Relaxed structures from a DFT study of an N dangling bond (backed by three Ga) near the interface of Al2SiO5 on GaN(0001)

They can include metastable forms and reference structures, such as a clean host or a free molecule. Learned potentials proposed many of the starting structures, and made any amorphous part.

A periodic cell (Al30Ga75H3N75O76Si15, charge -1), relaxed in HSE06:
274
Lattice="11.4785 0 0 -0.4415 11.47 0 0.5053 -0.5656 23.5528" pbc="T T T"
N 4.968 6.288 0.003
N 3.588 0.921 0.056
N 0.469 1.664 0.079
N 2.702 3.963 0.105
N 10.286 7.846 0.079
N 7.239 8.6 0.065
N 0.997 10.134 0.062
N 9.381 10.869 0.094
N 8.075 5.545 0.185
Ga 8.46 0.731 0.498
Ga 5.39 1.493 0.507
Ga 7.585 3.796 0.519
Ga 4.521 4.518 0.589
Ga 1.42 5.298 0.649
Ga 9.811 5.987 0.606
Ga 6.748 6.773 0.609
Ga 3.642 7.532 0.556
Ga 5.857 9.82 0.574
Ga 2.818 10.556 0.61
Ga 2.245 2.193 0.704
Ga 10.677 3.007 0.657
Ga 0.581 8.323 0.67
Ga 8.938 9.071 0.734
Ga -0.333 11.378 0.728
N 8.474 0.681 2.487
N 5.395 1.439 2.492
N 7.592 3.708 2.541
N 5.847 9.883 2.542
N 2.293 2.19 2.63
N 10.69 2.976 2.607
N 4.514 4.495 2.566
N 1.436 5.291 2.601
N 9.856 6.046 2.607
N 6.706 6.824 2.611
N 3.613 7.563 2.552
N 0.566 8.335 2.606
N 2.758 10.616 2.572
N -0.344 11.377 2.648
N 8.949 9.097 2.654
Ga 8.048 5.52 3.114
Ga 6.718 0.187 3.172
Ga 3.647 0.923 3.202
Ga 8.906 2.464 3.177
Ga 5.84 3.224 3.167
Ga 2.758 3.996 3.2
Ga 11.146 4.768 3.221
Ga 4.951 6.289 3.174
Ga 1.884 7.061 3.241
Ga 10.277 7.811 3.241
Ga 7.155 8.587 3.209
Ga 4.083 9.338 3.183
Ga 1.005 10.113 3.243
Ga 9.35 10.893 3.227
Ga 0.527 1.701 3.254
N 6.722 0.182 5.14
N 8.928 2.458 5.143
N 5.83 3.226 5.136
N 8.049 5.522 5.125
N 4.943 6.287 5.144
N 3.633 0.928 5.165
N 0.541 1.692 5.205
N 2.745 3.986 5.164
N 11.149 4.753 5.175
N 1.87 7.061 5.191
N 10.271 7.833 5.195
N 7.159 8.597 5.17
N 4.073 9.35 5.152
N 0.991 10.12 5.195
N 9.366 10.89 5.179
Ga 7.601 3.742 5.749
Ga 6.715 6.792 5.749
Ga 11.574 -0.092 5.83
Ga 8.484 0.689 5.795
Ga 5.394 1.454 5.779
Ga 2.313 2.207 5.81
Ga 10.688 2.974 5.787
Ga 4.513 4.508 5.771
Ga 1.434 5.269 5.795
Ga 9.811 6.032 5.76
Ga 3.646 7.565 5.796
Ga 0.557 8.34 5.829
Ga 8.926 9.099 5.795
Ga 5.832 9.866 5.789
Ga 2.758 10.617 5.821
N 8.496 0.686 7.749
N 5.381 1.46 7.732
N 10.697 2.974 7.742
N 7.601 3.732 7.717
N 4.503 4.509 7.73
N 1.437 5.273 7.747
N 9.83 6.037 7.716
N 6.705 6.796 7.714
N 3.645 7.563 7.746
N 5.824 9.869 7.748
N 11.566 -0.097 7.8
N 2.305 2.202 7.785
N 0.569 8.357 7.786
N 8.93 9.095 7.754
N 2.747 10.615 7.79
Ga 6.715 0.195 8.344
Ga 11.15 4.759 8.348
Ga 8.05 5.532 8.296
Ga 3.641 0.922 8.409
Ga 0.523 1.696 8.39
Ga 8.934 2.475 8.367
Ga 5.824 3.247 8.355
Ga 2.753 4.003 8.388
Ga 4.947 6.28 8.392
Ga 1.89 7.057 8.385
Ga 10.272 7.821 8.354
Ga 7.152 8.577 8.352
Ga 4.069 9.327 8.424
Ga 9.348 10.867 8.423
Ga 0.989 10.137 8.47
N 8.072 5.546 10.228
N 6.709 0.227 10.269
N 8.948 2.492 10.332
N 5.814 3.265 10.307
N 11.166 4.754 10.303
N 1.894 7.053 10.319
N 10.306 7.811 10.295
N 7.139 8.567 10.296
N 3.638 0.915 10.383
N 0.503 1.692 10.358
N 2.738 4.004 10.36
N 4.938 6.257 10.356
N 4.068 9.297 10.379
N 9.306 10.859 10.406
N 0.976 10.171 10.488
Ga 7.597 3.793 10.847
Ga 9.829 6.038 10.84
Ga 5.403 1.468 10.936
Ga 2.286 2.204 10.883
Ga 6.717 6.776 10.879
Ga 0.579 8.321 10.938
Ga 5.843 9.883 10.892
Ga 11.483 -0.062 11.044
Ga 8.437 0.718 10.958
Ga 10.699 3.006 10.97
Ga 4.498 4.505 11.036
Ga 1.43 5.3 10.951
Ga 8.907 9.016 10.992
Ga 3.635 7.519 11.104
Ga 2.813 10.591 11.11
H 9.014 8.645 12.476
O 5.996 10.342 12.604
O 2.229 2.097 12.746
O 7.57 3.833 12.696
O 9.792 5.673 12.687
O 6.846 6.41 12.668
O 0.954 8.181 12.748
O 8.339 1.094 12.828
O 5.453 1.826 12.797
O 11.08 0.383 12.897
O 11.103 3.161 12.879
O 4.156 4.163 12.91
O 1.179 5.454 12.853
O 3.555 7.074 12.882
O 3.29 10.445 12.88
Al 7.107 2.271 13.417
Al 0.612 1.781 13.512
Al 11.135 4.835 13.48
Al 8.194 5.436 13.49
Al 3.861 2.243 13.6
Al 2.147 6.65 13.784
Al 9.497 0.195 13.878
O 8.138 10.101 13.986
Si 6.453 10.081 14.087
Si 0.55 8.815 14.177
Al 6.361 7.045 14.273
Si 4.276 4.766 14.439
O 1.337 10.192 14.445
Si 2.867 10.798 14.377
O 10.492 8.891 14.457
O 3.449 0.896 14.636
O 8.133 7.045 14.601
O 5.952 8.65 14.611
O 5.557 5.605 14.825
Al 8.834 8.645 14.831
O 8.755 4.496 14.865
O 7.11 2.412 15.088
O 4.091 3.255 15.128
O 2.951 5.513 15.091
O 1.146 7.53 15.068
O 6.479 -0.286 15.155
O 0.779 1.712 15.184
O 11.195 5.245 15.255
O 9.71 0.762 15.456
O 3.558 10.287 15.833
Si 9.766 4.759 16.017
Al 0.101 6.755 16.438
O 8.618 9.265 16.39
Al 5.625 -0.367 16.649
Al 1.081 0.836 16.577
Si 6.677 2.442 16.587
Al 3.639 2.41 16.747
O 5.311 1.522 16.828
O 10.102 3.359 16.814
O 1.775 3.516 16.945
O 9.709 6.113 16.948
O 0.788 10.591 16.879
Al 9.49 1.365 17.006
Al 2.785 5.051 16.965
O 6.596 3.89 17.234
O 2.704 0.99 17.299
O 1.473 6.192 17.414
O 11.172 8.168 17.381
Al 2.67 10.644 17.386
O 7.778 1.612 17.533
Al 11.707 3.247 17.661
O 4.004 3.888 17.745
O 3.896 6.612 17.673
O 6.722 6.779 17.724
Si 8.154 9.711 17.814
O 6.544 10.147 17.757
O 11.311 1.397 17.866
Si 0.407 9.433 17.967
O 9.381 -0.276 18.218
Al 8.437 6.731 18.23
O 2.036 9.059 18.187
O 4.225 10.806 18.204
Si 5.328 6.894 18.508
Al 2.43 7.328 18.451
Al 5.553 4.077 18.615
O 8.461 8.448 18.785
O 11.303 4.13 19.084
O 4.979 8.306 19.238
Al 5.453 10.055 19.215
O 11.255 10.21 19.195
Al 10.753 0.161 19.253
O 8.839 5.316 19.269
Al 7.534 1.735 19.409
O 9.157 2.56 19.445
O 5.369 5.595 19.532
O 6.155 2.776 19.63
Si 9.78 4.097 19.654
O 7.114 0.07 19.982
O 2.084 6.953 20.049
O 10.682 0.91 20.898
O 5.352 10.011 21.074
O 1.728 -0.375 21.326
O 7.659 1.995 21.338
O 1.419 2.567 21.335
O 10.187 3.802 21.26
O 2.34 4.717 21.332
O 9.417 7.334 21.289
O 4.583 2.515 21.434
O 6.344 7.495 21.364
O 2.932 9.056 21.38
O 8.033 9.82 21.354
Al 9.434 2.17 21.547
Si 6.202 2.901 21.537
O 6.574 4.447 21.478
O 0.334 6.037 21.502
Si 2.398 6.35 21.509
O 4.037 6.689 21.517
O 0.252 8.64 21.469
Si 6.76 10.777 21.486
Al 0.476 4.231 21.639
Al 5.648 5.882 21.553
Al 4.604 8.438 21.568
Al 7.935 8.104 21.731
Al 0.82 0.994 21.776
Al 3.055 3.189 21.816
Si 1.523 9.594 21.842
Si 10.883 7.315 21.883
H 4.045 0.368 22.59
H 9.891 10.218 22.63
N 7.179 -0.35 23.256
N 9.47 1.928 23.431
N 6.31 2.679 23.426
N 2.32 6.522 23.392
N 11.697 4.172 23.548
N 4.63 8.741 23.519

A periodic cell (Al30Ga75H3N75O76Si15, charge +2, net moment 1 μB), relaxed in HSE06:
274
Lattice="11.4785 0 0 -0.4415 11.47 0 0.5053 -0.5656 23.5528" pbc="T T T"
N 7.246 8.602 0.028
N 3.583 0.918 0.052
N 0.464 1.663 0.067
N 2.697 3.95 0.098
N 10.293 7.839 0.058
N 0.999 10.136 0.054
N 9.384 10.865 0.075
N 8.074 5.528 0.255
N 4.946 6.272 0.35
Ga 8.467 0.721 0.494
Ga 5.381 1.466 0.511
Ga 7.555 3.691 0.557
Ga 1.431 5.291 0.647
Ga 9.907 6.004 0.622
Ga 3.571 7.584 0.603
Ga 5.872 9.841 0.585
Ga 2.807 10.572 0.632
Ga 2.234 2.181 0.711
Ga 10.682 3.004 0.65
Ga 4.478 4.428 0.668
Ga 6.749 6.859 0.661
Ga 0.585 8.334 0.671
Ga 8.949 9.081 0.725
Ga -0.334 11.381 0.728
N 8.47 0.686 2.476
N 5.398 1.435 2.489
N 7.591 3.731 2.529
N 5.855 9.877 2.538
N 2.29 2.19 2.63
N 10.687 2.98 2.593
N 4.503 4.481 2.611
N 1.43 5.294 2.594
N 9.831 6.04 2.58
N 6.728 6.817 2.612
N 3.61 7.569 2.574
N 0.561 8.331 2.598
N 8.947 9.097 2.637
N 2.758 10.616 2.578
N -0.346 11.375 2.641
Ga 6.72 0.185 3.183
Ga 3.644 0.926 3.215
Ga 8.912 2.462 3.181
Ga 5.836 3.211 3.195
Ga 2.736 3.989 3.231
Ga 11.144 4.763 3.225
Ga 8.051 5.517 3.195
Ga 4.946 6.285 3.201
Ga 10.273 7.818 3.245
Ga 7.163 8.601 3.234
Ga 4.087 9.35 3.207
Ga 9.349 10.897 3.23
Ga 0.523 1.698 3.257
Ga 1.872 7.059 3.26
Ga 1.001 10.113 3.251
N 6.718 0.178 5.141
N 8.921 2.462 5.135
N 5.834 3.225 5.145
N 4.949 6.291 5.15
N 3.632 0.932 5.168
N 0.536 1.697 5.197
N 2.739 3.99 5.176
N 11.14 4.761 5.167
N 8.046 5.525 5.151
N 1.866 7.064 5.197
N 10.265 7.831 5.187
N 7.157 8.596 5.177
N 4.077 9.353 5.161
N 0.987 10.119 5.193
N 9.36 10.891 5.175
Ga 11.571 -0.087 5.824
Ga 8.477 0.691 5.799
Ga 5.393 1.449 5.794
Ga 2.308 2.207 5.817
Ga 10.685 2.977 5.787
Ga 7.599 3.737 5.774
Ga 4.51 4.51 5.784
Ga 1.427 5.272 5.806
Ga 9.815 6.039 5.785
Ga 6.71 6.802 5.784
Ga 3.644 7.569 5.807
Ga 0.551 8.343 5.839
Ga 8.925 9.102 5.805
Ga 5.832 9.867 5.811
Ga 2.754 10.62 5.825
N 8.482 0.693 7.75
N 5.383 1.457 7.742
N 10.692 2.979 7.735
N 7.597 3.738 7.726
N 4.502 4.517 7.737
N 1.431 5.277 7.748
N 9.824 6.044 7.73
N 6.703 6.806 7.737
N 11.564 -0.088 7.785
N 2.303 2.206 7.782
N 3.643 7.565 7.75
N 0.558 8.357 7.795
N 8.927 9.1 7.76
N 5.826 9.866 7.769
N 2.745 10.617 7.785
Ga 11.147 4.76 8.349
Ga 8.045 5.536 8.312
Ga 6.71 0.191 8.366
Ga 3.634 0.925 8.404
Ga 0.521 1.702 8.383
Ga 8.933 2.48 8.366
Ga 5.819 3.248 8.358
Ga 2.749 4.006 8.385
Ga 4.943 6.287 8.41
Ga 1.889 7.057 8.384
Ga 10.262 7.829 8.368
Ga 7.16 8.583 8.381
Ga 4.059 9.328 8.43
Ga 9.348 10.882 8.403
Ga 0.984 10.147 8.454
N 8.064 5.549 10.242
N 6.7 0.211 10.31
N 0.503 1.701 10.35
N 8.945 2.503 10.329
N 5.808 3.263 10.307
N 11.162 4.755 10.298
N 1.896 7.054 10.319
N 10.291 7.815 10.335
N 7.162 8.575 10.345
N 3.63 0.922 10.372
N 2.735 4.008 10.355
N 4.94 6.27 10.379
N 4.051 9.303 10.383
N 9.309 10.895 10.378
N 0.967 10.18 10.466
Ga 7.589 3.793 10.837
Ga 9.825 6.026 10.842
Ga 8.44 0.735 10.935
Ga 5.386 1.473 10.927
Ga 2.283 2.21 10.876
Ga 1.423 5.3 10.935
Ga 6.72 6.777 10.907
Ga 0.588 8.333 10.893
Ga 5.827 9.871 10.895
Ga 11.484 -0.05 11.023
Ga 10.7 3.007 10.962
Ga 4.492 4.508 11.022
Ga 8.932 9.069 11.015
Ga 3.63 7.529 11.12
Ga 2.795 10.606 11.091
O 2.232 2.079 12.745
O 7.55 3.824 12.691
O 9.806 5.657 12.687
O 6.881 6.417 12.704
O 0.946 8.215 12.717
O 5.817 10.052 12.674
O 8.298 1.072 12.809
O 5.433 1.802 12.799
O 1.163 5.461 12.837
O 11.074 0.381 12.89
O 11.106 3.144 12.873
O 4.153 4.173 12.893
O 3.535 7.118 12.916
O 3.174 10.531 12.889
H 10.052 8.874 13.202
Al 7.086 2.263 13.396
Al 0.615 1.771 13.509
Al 11.141 4.809 13.48
Al 8.228 5.374 13.486
Al 3.849 2.231 13.588
Al 2.122 6.634 13.774
Al 9.5 0.246 13.861
O 8.169 10.117 13.882
Si 0.545 8.812 14.137
Si 6.49 10.083 14.076
O 10.348 8.845 14.156
Al 6.42 6.974 14.322
Si 4.242 4.77 14.417
Si 2.803 10.832 14.4
O 1.258 10.191 14.491
O 8.214 6.915 14.643
O 3.425 0.929 14.708
O 8.791 4.403 14.847
O 6.417 8.628 14.81
O 5.493 5.629 14.857
Al 8.531 8.619 14.899
O 1.027 7.523 15.04
O 6.461 -0.308 15.129
O 7.137 2.349 15.069
O 4.09 3.256 15.103
O 2.888 5.482 15.059
O 0.759 1.659 15.178
O 11.203 5.204 15.261
O 9.664 0.76 15.463
O 3.528 10.276 15.819
Si 9.779 4.707 16.009
O 8.759 9.354 16.392
Al 11.543 6.712 16.457
Al 5.62 -0.373 16.634
Al 1.086 0.877 16.618
Si 6.706 2.418 16.559
Al 3.676 2.334 16.662
O 5.339 1.498 16.818
O 10.078 3.341 16.874
O 1.673 3.501 16.943
Al 2.701 4.984 16.901
O 9.727 6.069 16.95
O 0.78 10.619 16.916
Al 9.491 1.365 17.02
O 6.575 3.883 17.155
O 2.72 0.989 17.323
O 11.157 8.18 17.323
O 1.461 6.182 17.407
Al 2.656 10.638 17.393
O 3.894 6.616 17.512
O 6.767 6.802 17.511
O 7.785 1.647 17.571
Al 11.664 3.248 17.746
O 3.949 3.844 17.677
O 6.579 10.171 17.744
Si 8.191 9.737 17.813
O 11.307 1.4 17.912
Si 0.393 9.424 17.961
O 9.382 -0.26 18.245
Al 8.444 6.727 18.164
Si 5.349 6.934 18.235
O 2.023 9.038 18.174
O 4.232 10.783 18.181
Al 2.463 7.313 18.397
Al 5.5 4.038 18.488
O 8.446 8.431 18.746
O 5.023 8.272 19.07
O 11.284 4.171 19.161
Al 5.453 10.004 19.164
O 11.226 10.168 19.205
Al 10.761 0.145 19.273
O 8.773 5.339 19.277
O 5.416 5.628 19.302
Al 7.515 1.817 19.442
O 9.157 2.595 19.499
O 6.16 2.92 19.659
Si 9.743 4.146 19.691
O 7.131 0.161 20.044
O 2.226 6.916 20.014
O 10.678 0.922 20.907
Al 5.638 5.977 21.022
O 5.387 9.959 21.011
O 1.746 -0.372 21.312
O 1.407 2.572 21.32
O 10.135 3.88 21.311
O 2.376 4.706 21.326
O 9.438 7.289 21.287
O 6.38 7.507 21.297
O 8.054 9.825 21.326
O 7.634 2.167 21.364
O 4.569 2.443 21.433
O 2.94 9.024 21.391
Al 9.427 2.201 21.53
O 0.406 6.062 21.476
Si 2.424 6.336 21.5
O 0.265 8.646 21.451
Si 6.769 10.769 21.464
Si 6.138 2.95 21.573
Al 0.487 4.236 21.59
O 4.108 6.655 21.583
Al 4.602 8.457 21.65
O 6.281 4.562 21.678
Al 7.97 8.114 21.686
Al 0.823 0.992 21.766
Al 3.056 3.164 21.807
Si 1.533 9.599 21.836
Si 10.916 7.318 21.861
H 4.038 0.372 22.586
H 9.897 10.225 22.611
N 7.179 -0.358 23.235
N 9.461 1.932 23.423
N 2.326 6.526 23.384
N 6.287 2.676 23.453
N 11.707 4.173 23.52
N 4.639 8.751 23.541

A periodic cell (Al30Ga75H3N75O76Si15, charge +3), relaxed in HSE06:
274
Lattice="11.4785 0 0 -0.4415 11.47 0 0.5053 -0.5656 23.5528" pbc="T T T"
N 7.24 8.613 0.047
N 3.577 0.93 0.053
N 0.458 1.676 0.075
N 2.694 3.967 0.1
N 10.285 7.848 0.064
N 0.99 10.148 0.06
N 9.375 10.878 0.084
N 8.061 5.545 0.253
N 4.957 6.287 0.332
Ga 8.457 0.736 0.497
Ga 5.375 1.482 0.511
Ga 10.673 3.02 0.648
Ga 7.559 3.74 0.555
Ga 1.417 5.303 0.644
Ga 9.864 6.005 0.609
Ga 6.754 6.843 0.627
Ga 3.582 7.58 0.596
Ga 5.862 9.849 0.585
Ga 2.799 10.581 0.628
Ga 2.23 2.195 0.708
Ga 4.477 4.46 0.66
Ga 0.577 8.341 0.67
Ga 8.947 9.09 0.728
Ga -0.342 11.392 0.729
N 8.457 0.691 2.483
N 5.382 1.444 2.491
N 7.574 3.728 2.546
N 5.838 9.887 2.543
N 2.276 2.199 2.629
N 10.673 2.99 2.596
N 4.487 4.485 2.615
N 1.417 5.302 2.595
N 9.824 6.053 2.592
N 6.703 6.813 2.625
N 3.593 7.579 2.579
N 0.546 8.342 2.603
N 8.934 9.105 2.646
N 2.744 10.627 2.579
N -0.362 11.385 2.647
Ga 6.704 0.198 3.178
Ga 3.629 0.936 3.21
Ga 0.51 1.71 3.25
Ga 8.901 2.466 3.178
Ga 5.82 3.216 3.192
Ga 2.716 3.995 3.225
Ga 11.132 4.77 3.22
Ga 8.048 5.512 3.173
Ga 4.913 6.288 3.191
Ga 10.261 7.828 3.245
Ga 7.149 8.619 3.218
Ga 4.069 9.361 3.199
Ga 0.987 10.123 3.245
Ga 9.335 10.907 3.228
Ga 1.852 7.066 3.254
N 6.697 0.19 5.142
N 8.903 2.473 5.137
N 5.812 3.236 5.149
N 8.027 5.534 5.145
N 4.924 6.297 5.147
N 3.613 0.943 5.168
N 0.519 1.711 5.196
N 2.719 3.999 5.175
N 11.121 4.771 5.169
N 1.845 7.072 5.197
N 10.245 7.843 5.2
N 7.135 8.6 5.175
N 4.052 9.36 5.159
N 0.968 10.129 5.194
N 9.338 10.9 5.183
Ga 11.557 -0.072 5.807
Ga 8.453 0.706 5.787
Ga 5.37 1.459 5.791
Ga 2.29 2.217 5.814
Ga 10.666 2.988 5.782
Ga 7.577 3.746 5.766
Ga 4.486 4.516 5.783
Ga 1.408 5.279 5.801
Ga 9.795 6.044 5.773
Ga 6.685 6.799 5.766
Ga 3.621 7.576 5.801
Ga 0.536 8.353 5.83
Ga 8.903 9.112 5.796
Ga 5.803 9.88 5.791
Ga 2.735 10.633 5.816
N 8.453 0.712 7.748
N 5.359 1.468 7.745
N 10.667 2.991 7.736
N 7.571 3.75 7.726
N 4.475 4.522 7.74
N 1.406 5.283 7.746
N 9.8 6.053 7.733
N 6.67 6.803 7.728
N 3.616 7.569 7.749
N 11.546 -0.07 7.775
N 2.284 2.217 7.785
N 0.536 8.367 7.799
N 8.893 9.116 7.79
N 5.787 9.88 7.756
N 2.721 10.63 7.781
Ga 11.128 4.767 8.348
Ga 8.018 5.543 8.306
Ga 10.25 7.828 8.328
Ga 7.09 8.581 8.322
Ga 6.681 0.203 8.358
Ga 3.612 0.935 8.407
Ga 0.503 1.721 8.376
Ga 8.908 2.499 8.362
Ga 5.793 3.258 8.359
Ga 2.722 4.017 8.393
Ga 4.909 6.288 8.408
Ga 1.865 7.055 8.385
Ga 4.022 9.334 8.419
Ga 0.964 10.163 8.44
Ga 9.335 10.931 8.354
N 8.04 5.562 10.241
N 6.677 0.214 10.307
N 0.479 1.715 10.341
N 8.92 2.511 10.33
N 5.786 3.274 10.316
N 11.127 4.775 10.3
N 1.849 7.055 10.32
N 7.096 8.575 10.322
N 3.611 0.927 10.384
N 2.699 4.025 10.366
N 4.906 6.274 10.382
N 10.235 7.86 10.353
N 4.015 9.299 10.373
N 0.941 10.199 10.444
N 9.295 10.919 10.386
Ga 8.858 9.111 10.612
Ga 7.565 3.803 10.839
Ga 9.799 6.042 10.83
Ga 8.405 0.755 10.939
Ga 5.369 1.483 10.933
Ga 2.26 2.224 10.877
Ga 6.68 6.766 10.905
Ga 0.565 8.361 10.873
Ga 5.769 9.888 10.889
Ga 11.489 -0.027 11.029
Ga 10.68 3.02 10.963
Ga 4.456 4.51 11.033
Ga 1.381 5.307 10.984
Ga 3.584 7.527 11.126
Ga 2.765 10.606 11.088
O 2.212 2.087 12.739
O 7.566 3.843 12.703
O 9.827 5.834 12.696
O 6.91 6.46 12.699
O 0.837 8.226 12.672
O 5.824 10.026 12.668
O 8.291 1.051 12.815
O 5.447 1.79 12.812
O 11.083 0.38 12.886
O 11.075 3.149 12.857
O 4.144 4.142 12.907
O 1.105 5.425 12.881
O 3.498 7.067 12.907
O 3.123 10.402 12.877
Al 7.1 2.263 13.409
Al 0.602 1.792 13.518
Al 8.253 5.387 13.479
Al 3.834 2.182 13.584
Al 11.034 4.791 13.557
H 10.257 7.673 13.627
Al 9.515 0.219 13.846
Al 2.161 6.501 13.828
O 8.246 10.039 13.779
Si 6.556 10.065 14.038
Si 0.558 8.739 14.134
O 10.348 8.434 14.241
Al 6.41 6.944 14.33
Si 4.277 4.694 14.441
Si 2.768 10.759 14.383
O 1.194 10.149 14.501
O 3.385 0.856 14.639
O 9.174 4.385 14.653
O 8.183 6.821 14.7
O 5.53 5.567 14.843
O 6.487 8.612 14.787
Al 8.528 8.555 14.903
O 1.169 7.498 15.02
O 6.558 -0.315 15.098
O 7.24 2.443 15.073
O 4.138 3.178 15.107
O 2.936 5.404 15.103
O 0.758 1.711 15.19
O 11.34 5.252 15.333
O 9.67 0.74 15.442
O 3.55 10.245 15.785
Si 9.899 4.723 16.021
O 8.781 9.393 16.336
Al 0.153 6.745 16.452
Al 5.702 -0.393 16.607
Al 1.169 0.966 16.634
Si 6.792 2.434 16.565
Al 3.805 2.344 16.714
O 5.436 1.49 16.782
O 10.111 3.363 16.897
O 9.734 6.081 16.935
O 0.848 10.696 16.928
Al 9.546 1.317 17.016
O 1.683 3.51 17.045
Al 2.721 4.978 16.963
O 6.642 3.895 17.169
O 11.215 8.242 17.231
O 2.814 1.024 17.309
O 1.505 6.208 17.443
Al 2.714 10.656 17.369
O 3.928 6.627 17.543
O 6.782 6.808 17.509
O 7.851 1.647 17.572
O 4.022 3.864 17.678
O 6.622 10.173 17.712
Al 11.667 3.261 17.825
Si 8.233 9.74 17.777
O 11.337 1.412 17.93
Si 0.444 9.465 17.927
O 4.292 10.798 18.142
O 9.429 -0.265 18.224
Al 8.459 6.722 18.158
O 2.067 9.064 18.155
Si 5.38 6.959 18.264
Al 2.507 7.347 18.419
Al 5.571 4.077 18.507
O 8.497 8.434 18.697
O 5.064 8.311 19.074
O 11.281 4.189 19.231
Al 5.506 10.05 19.168
O 11.256 10.16 19.186
Al 10.795 0.136 19.284
O 8.771 5.35 19.281
O 5.457 5.654 19.334
Al 7.528 1.804 19.445
O 9.151 2.611 19.535
O 6.178 2.912 19.654
Si 9.727 4.163 19.732
O 7.126 0.128 20.004
O 2.225 6.949 20.028
O 10.677 0.923 20.91
O 5.379 9.98 21.024
Al 5.645 5.986 21.073
O 1.737 -0.359 21.315
O 1.403 2.584 21.322
O 10.111 3.892 21.347
O 2.371 4.719 21.321
O 9.435 7.309 21.285
O 6.378 7.525 21.316
O 8.049 9.834 21.329
O 7.616 2.105 21.372
O 4.569 2.458 21.431
O 2.937 9.046 21.4
Al 9.417 2.203 21.542
O 0.406 6.079 21.483
Si 2.413 6.349 21.508
O 0.258 8.662 21.458
Si 6.765 10.778 21.471
Si 6.143 2.937 21.586
Al 0.474 4.249 21.584
O 4.102 6.668 21.584
O 6.319 4.549 21.655
Al 7.969 8.125 21.706
Al 4.597 8.475 21.653
Al 0.82 1.006 21.774
Al 3.052 3.18 21.806
Si 1.526 9.613 21.84
Si 10.91 7.332 21.866
H 4.031 0.381 22.588
H 9.889 10.237 22.62
N 7.174 -0.347 23.241
N 9.451 1.944 23.433
N 2.325 6.536 23.391
N 6.285 2.692 23.46
N 11.697 4.187 23.522
N 4.631 8.759 23.549
